Relaxed structures from a DFT study of a free-standing (001) film of 5 cation layers cut from β (C2/m) Ga2O3; indexed on a 12.2 × 3.0 × 5.8 Å cell, bare

They can include metastable forms, forms that only their symmetry keeps from distorting, and reference structures, such as a clean host or a free molecule. Many lattices were held, and may come from another functional. Learned potentials proposed many of the starting structures, and made any amorphous part.

A film (10 Ga and 15 O atoms), relaxed in r2SCAN+rVV10:
25
Lattice="3.0421 0 0 1.521 6.1232 0 0 0 27.1" pbc="T T F"
O 3.048 6.022 6.997
O 1.519 3.391 7.115
Ga 1.52 1.545 7.654
Ga 3.04 4.364 7.693
O 3.042 1.783 8.681
O 3.036 4.232 9.626
Ga 3.038 2.433 10.433
O 3.036 0.462 10.821
Ga 3.036 5.561 10.907
O 1.516 2.712 11.499
O 3.037 4.992 12.684
Ga 1.516 2.193 13.302
O 3.037 1.177 13.546
Ga 1.516 5.353 13.813
O 1.518 3.536 14.591
O 3.041 5.562 15.258
Ga 3.044 3.757 16.079
O 3.043 1.849 16.189
Ga 1.522 0.889 16.39
O 1.524 3.934 17.269
O 1.524 0.416 18.147
Ga 3.045 0.506 19.207
Ga 1.526 3.54 19.152
O 3.046 2.424 19.484
O 1.526 5.078 20.103

A film (10 Ga and 15 O atoms), relaxed in r2SCAN+rVV10:
25
Lattice="3.0421 0 0 1.521 6.1232 0 0 0 27.3" pbc="T T F"
O 1.512 3.033 7.015
O 3.037 0.139 7.554
Ga 1.516 1.314 7.672
Ga 1.515 4.383 8.221
O 1.518 1.883 9.426
O 3.036 4.381 9.417
Ga 3.039 2.092 10.561
O 3.038 0.206 10.926
Ga 3.038 5.345 11.084
O 1.518 2.754 11.694
O 3.038 4.948 12.885
Ga 1.517 2.232 13.473
O 3.038 1.18 13.683
Ga 1.517 5.367 14.007
O 1.518 3.547 14.796
O 3.04 5.578 15.432
Ga 3.041 3.766 16.26
O 3.041 1.855 16.359
Ga 1.52 0.902 16.569
O 1.52 3.947 17.452
O 1.521 0.427 18.324
Ga 1.52 3.556 19.333
Ga 3.042 0.52 19.385
O 3.041 2.437 19.66
O 1.522 5.094 20.285
